Relaxed point defects in Nb6S6AsSe (Pm)

Each is one defect in a periodic cell, named by the atoms that it adds and removes. Nearby atoms may have rearranged, and its site needn't be the most stable one. Unless it was free, the lattice is the bulk crystal's, which may come from another functional.

One interstitial He atom (As4HeNb24S24Se4, net moment 0.3 μB), relaxed in r2SCAN with the lattice free:
57
Lattice="5.9184 6.6619 0.0612 11.8384 -0.0014 0.1226 5.7828 -0.0004 -12.9555" pbc="T T T"
Nb 17.603 6.628 -12.829
S 13.63 3.295 -11.337
S 19.535 3.292 -11.285
As 10.648 4.939 -11.262
S 13.643 6.628 -11.322
S 19.55 6.63 -11.27
As 16.516 1.649 -11.154
As 10.597 1.656 -11.215
As 16.514 4.941 -11.152
Nb 11.828 3.294 -9.62
Nb 17.73 3.289 -9.554
He 8.752 4.945 -9.625
Nb 11.82 6.63 -9.62
Nb 17.723 6.634 -9.555
S 12.895 1.649 -7.989
S 6.976 1.654 -8.05
S 12.898 4.942 -7.988
S 9.912 6.63 -7.951
S 9.941 3.296 -7.929
S 15.846 3.294 -7.877
S 18.763 4.94 -7.878
S 15.817 6.629 -7.9
Nb 8.899 1.638 -6.432
Nb 14.818 1.638 -6.371
Nb 5.935 3.29 -6.381
Nb 8.893 4.956 -6.422
Nb 14.816 4.955 -6.369
Nb 11.884 6.629 -6.39
Nb 11.872 3.295 -6.329
Nb 17.786 6.635 -6.32
S 6.926 1.601 -4.858
S 6.914 4.99 -4.857
S 12.845 1.605 -4.796
S 9.875 3.296 -4.76
S 12.841 4.989 -4.803
S 9.931 6.637 -4.842
S 15.842 6.635 -4.777
S 15.787 3.295 -4.694
Nb 2.902 1.405 -3.263
Nb 8.817 1.402 -3.2
Nb 8.815 5.186 -3.204
Nb 14.731 5.185 -3.139
Se 4.929 1.605 -1.672
Se 10.847 1.61 -1.611
S 7.86 3.296 -1.622
S 13.772 3.295 -1.555
Se 10.852 4.984 -1.608
Se 16.775 4.984 -1.548
S 7.799 6.634 -1.521
S 13.711 6.633 -1.456
Nb 2.889 1.638 0.014
Nb 5.939 3.287 0
Nb 8.808 1.639 0.075
Nb 11.84 3.296 0.071
Nb 8.811 4.955 0.075
Nb 14.731 4.953 0.132
Nb 5.917 6.639 0.056
